Relaxed structures from a DFT study of Si2H6 adsorbed on Co/Si-terminated CoSi(100)

They can include metastable forms and reference structures, such as a clean host or a free molecule. Learned potentials proposed many of the starting structures, and made any amorphous part.

A slab (Co48H6Si50), relaxed in rev-vdW-DF2 with the first 48 atoms held:
104
Lattice="12.4992 0 0 -3.1248 9.3744 0 0 0 25" pbc="T T F"
Co 0 2.219 6
Co 6.25 2.219 6
Co 3.125 5.344 6
Co 9.374 5.344 6
Co 0 8.469 6
Co 6.25 8.469 6
Si 0.983 0 6.055
Si 7.232 0 6.055
Si 4.107 3.125 6.055
Si 10.357 3.125 6.055
Si 0.983 6.25 6.055
Si 7.232 6.25 6.055
Si 4.687 0.58 6.874
Si 10.937 0.58 6.874
Co 2.468 1.562 6.929
Co 8.718 1.562 6.929
Si 1.562 3.704 6.874
Si 7.812 3.704 6.874
Co -0.657 4.687 6.929
Co 5.593 4.687 6.929
Si -1.562 6.829 6.874
Si 4.687 6.829 6.874
Co 2.468 7.812 6.929
Co 8.718 7.812 6.929
Co 4.687 2.468 8.21
Co 10.937 2.468 8.21
Co 1.562 5.593 8.21
Co 7.812 5.593 8.21
Co -1.562 8.718 8.21
Co 4.687 8.718 8.21
Si 0.58 1.562 8.264
Si 6.829 1.562 8.264
Si 3.704 4.687 8.264
Si 9.954 4.687 8.264
Si 0.58 7.812 8.264
Si 6.829 7.812 8.264
Co 5.344 0 9.139
Co 11.594 0 9.139
Si 3.125 0.983 9.084
Si 9.374 0.983 9.084
Co 2.219 3.125 9.139
Co 8.469 3.125 9.139
Si 0 4.107 9.084
Si 6.25 4.107 9.084
Co -0.906 6.25 9.139
Co 5.344 6.25 9.139
Si 3.125 7.232 9.084
Si 9.374 7.232 9.084
Co 0.012 2.216 10.412
Co 6.263 2.211 10.426
Co 3.14 5.342 10.421
Co 9.385 5.35 10.433
Co 0.019 8.474 10.426
Co 6.261 8.466 10.42
Si 0.988 0.007 10.492
Si 4.108 3.128 10.492
Si 10.359 3.12 10.485
Si 0.99 6.25 10.485
Si 7.232 6.252 10.5
Si 4.111 9.368 10.498
Si 4.702 0.562 11.303
Si 10.953 0.57 11.312
Co 8.736 1.539 11.307
Co 2.467 1.562 11.349
Si 1.579 3.691 11.309
Si 7.813 3.693 11.308
Co -0.647 4.66 11.294
Co 5.608 4.659 11.308
Si -1.547 6.817 11.298
Si 4.697 6.817 11.303
Co 2.494 7.779 11.316
Co 8.719 7.814 11.343
Co 4.732 2.475 12.596
Co 10.985 2.475 12.608
Co 1.599 5.589 12.594
Co 7.857 5.61 12.619
Co -1.506 8.719 12.599
Co 4.752 8.741 12.628
Si 6.852 1.547 12.84
Si 9.981 4.655 12.837
Si 0.601 1.515 12.864
Si 3.726 4.648 12.879
Si 0.617 7.776 12.852
Si 6.867 7.787 12.863
Si 9.458 0.954 13.449
Co 8.458 3.067 13.424
Si 0.067 4.067 13.428
Co -0.906 6.182 13.413
Co 5.331 6.194 13.401
Co 2.223 9.308 13.409
Si 3.24 0.91 13.47
Co 2.226 3.007 13.542
Si 6.335 4.068 13.47
Si 3.226 7.173 13.468
Si 9.489 7.157 13.456
Co 8.511 9.267 13.551
H 2.649 3.548 14.908
H 8.046 8.813 14.923
Si -0.068 0.535 15.651
Si 1.484 2.404 15.653
H 0.684 3.5 16.312
H -2.428 8.81 16.333
H 11.387 0.989 16.637
H 2.507 1.977 16.671

A slab (Co48H6Si50), relaxed in rev-vdW-DF2 with the first 48 atoms held:
104
Lattice="12.4992 0 0 -3.1248 9.3744 0 0 0 25" pbc="T T F"
Co 0 2.219 6
Co 6.25 2.219 6
Co 3.125 5.344 6
Co 9.374 5.344 6
Co 0 8.469 6
Co 6.25 8.469 6
Si 0.983 0 6.055
Si 7.232 0 6.055
Si 4.107 3.125 6.055
Si 10.357 3.125 6.055
Si 0.983 6.25 6.055
Si 7.232 6.25 6.055
Si 4.687 0.58 6.874
Si 10.937 0.58 6.874
Co 2.468 1.562 6.929
Co 8.718 1.562 6.929
Si 1.562 3.704 6.874
Si 7.812 3.704 6.874
Co -0.657 4.687 6.929
Co 5.593 4.687 6.929
Si -1.562 6.829 6.874
Si 4.687 6.829 6.874
Co 2.468 7.812 6.929
Co 8.718 7.812 6.929
Co 4.687 2.468 8.21
Co 10.937 2.468 8.21
Co 1.562 5.593 8.21
Co 7.812 5.593 8.21
Co -1.562 8.718 8.21
Co 4.687 8.718 8.21
Si 0.58 1.562 8.264
Si 6.829 1.562 8.264
Si 3.704 4.687 8.264
Si 9.954 4.687 8.264
Si 0.58 7.812 8.264
Si 6.829 7.812 8.264
Co 5.344 0 9.139
Co 11.594 0 9.139
Si 3.125 0.983 9.084
Si 9.374 0.983 9.084
Co 2.219 3.125 9.139
Co 8.469 3.125 9.139
Si 0 4.107 9.084
Si 6.25 4.107 9.084
Co -0.906 6.25 9.139
Co 5.344 6.25 9.139
Si 3.125 7.232 9.084
Si 9.374 7.232 9.084
Co 0.014 2.212 10.42
Co 6.258 2.214 10.425
Co 3.134 5.342 10.428
Co 9.391 5.351 10.427
Co 0.014 8.465 10.424
Co 6.258 8.477 10.427
Si 0.986 0.005 10.487
Si 7.235 0.002 10.506
Si 4.104 3.123 10.491
Si 10.358 3.126 10.488
Si 0.985 6.25 10.495
Si 7.236 6.252 10.488
Si 4.69 0.57 11.304
Si 10.957 0.567 11.297
Co 2.485 1.538 11.311
Si 1.563 3.691 11.305
Si 7.822 3.699 11.303
Co -0.641 4.652 11.308
Co 5.599 4.671 11.293
Si -1.542 6.813 11.295
Si 4.69 6.828 11.305
Co 2.494 7.79 11.315
Co 8.719 7.804 11.343
Co 8.715 1.565 11.357
Co 10.97 2.447 12.594
Co 4.726 2.496 12.618
Co 1.598 5.612 12.613
Co 7.853 5.586 12.604
Co -1.521 8.73 12.592
Co 4.756 8.748 12.647
Si 6.836 1.55 12.837
Si 3.717 4.676 12.843
Si 6.859 7.755 12.835
Si 0.6 1.527 12.861
Si 9.995 4.63 12.869
Si 0.606 7.797 12.851
Co 2.195 3.069 13.411
Si 6.296 4.082 13.431
Co -0.912 6.186 13.399
Co 5.326 6.195 13.419
Si 9.494 7.127 13.442
Co 2.203 9.327 13.41
Si 3.213 0.944 13.472
Si 9.467 0.92 13.501
Co 8.454 3.058 13.543
Si 0.081 4.053 13.471
Si 3.218 7.201 13.473
Co 8.494 9.241 13.531
H 9.021 8.831 14.92
H 8.306 3.636 14.954
Si 10.749 0.348 15.562
Si 8.716 2.04 15.568
H 7.513 1.379 16.159
H 11.533 1.311 16.393
H 7.071 8.625 16.418
H 9.477 2.708 16.672

A slab (Co48H6Si50), relaxed in rev-vdW-DF2 with the first 48 atoms held:
104
Lattice="12.4992 0 0 -3.1248 9.3744 0 0 0 25" pbc="T T F"
Co 0 2.219 6
Co 6.25 2.219 6
Co 3.125 5.344 6
Co 9.374 5.344 6
Co 0 8.469 6
Co 6.25 8.469 6
Si 0.983 0 6.055
Si 7.232 0 6.055
Si 4.107 3.125 6.055
Si 10.357 3.125 6.055
Si 0.983 6.25 6.055
Si 7.232 6.25 6.055
Si 4.687 0.58 6.874
Si 10.937 0.58 6.874
Co 2.468 1.562 6.929
Co 8.718 1.562 6.929
Si 1.562 3.704 6.874
Si 7.812 3.704 6.874
Co -0.657 4.687 6.929
Co 5.593 4.687 6.929
Si -1.562 6.829 6.874
Si 4.687 6.829 6.874
Co 2.468 7.812 6.929
Co 8.718 7.812 6.929
Co 4.687 2.468 8.21
Co 10.937 2.468 8.21
Co 1.562 5.593 8.21
Co 7.812 5.593 8.21
Co -1.562 8.718 8.21
Co 4.687 8.718 8.21
Si 0.58 1.562 8.264
Si 6.829 1.562 8.264
Si 3.704 4.687 8.264
Si 9.954 4.687 8.264
Si 0.58 7.812 8.264
Si 6.829 7.812 8.264
Co 5.344 0 9.139
Co 11.594 0 9.139
Si 3.125 0.983 9.084
Si 9.374 0.983 9.084
Co 2.219 3.125 9.139
Co 8.469 3.125 9.139
Si 0 4.107 9.084
Si 6.25 4.107 9.084
Co -0.906 6.25 9.139
Co 5.344 6.25 9.139
Si 3.125 7.232 9.084
Si 9.374 7.232 9.084
Co 0.015 2.212 10.427
Co 6.263 2.215 10.411
Co 9.387 5.341 10.421
Co 3.135 5.354 10.434
Co 0.008 8.465 10.42
Co 6.268 8.474 10.425
Si 7.239 0.002 10.487
Si 4.108 3.126 10.482
Si 10.359 3.129 10.491
Si 7.236 6.246 10.492
Si 0.981 6.254 10.502
Si -2.14 9.369 10.499
Si 4.695 0.571 11.309
Si 10.953 0.56 11.304
Co 2.486 1.541 11.305
Co 8.723 1.558 11.343
Si 1.564 3.697 11.308
Si 7.827 3.693 11.304
Co -0.643 4.661 11.307
Co 5.601 4.659 11.303
Si -1.555 6.818 11.302
Si 4.703 6.821 11.295
Co 2.465 7.821 11.346
Co 8.74 7.776 11.315
Co 4.735 2.479 12.589
Co 10.982 2.474 12.597
Co 1.606 5.616 12.623
Co 7.839 5.575 12.605
Co -1.501 8.74 12.629
Co 4.745 8.724 12.598
Si 0.607 1.549 12.844
Si 6.842 1.522 12.789
Si 3.73 4.66 12.85
Si 9.976 4.65 12.882
Si 0.615 7.795 12.869
Si 6.873 7.777 12.866
Si 3.207 0.962 13.449
Co 2.209 3.07 13.423
Co -0.921 6.196 13.399
Co 5.336 6.2 13.401
Si 3.238 7.165 13.448
Co 8.478 9.308 13.407
Si 9.496 0.899 13.476
Co 8.501 2.994 13.525
Si 0.085 4.071 13.468
Si 6.301 4.072 13.496
Si 9.469 7.166 13.466
Co 2.259 9.287 13.57
H 9.009 3.505 14.848
H 1.857 8.727 14.924
H 6.077 3.668 15.208
Si 7.368 2.678 15.427
Si 6.087 0.656 15.635
H 3.915 9.102 16.337
H 5.039 1.017 16.653
H 7.781 3.244 16.761
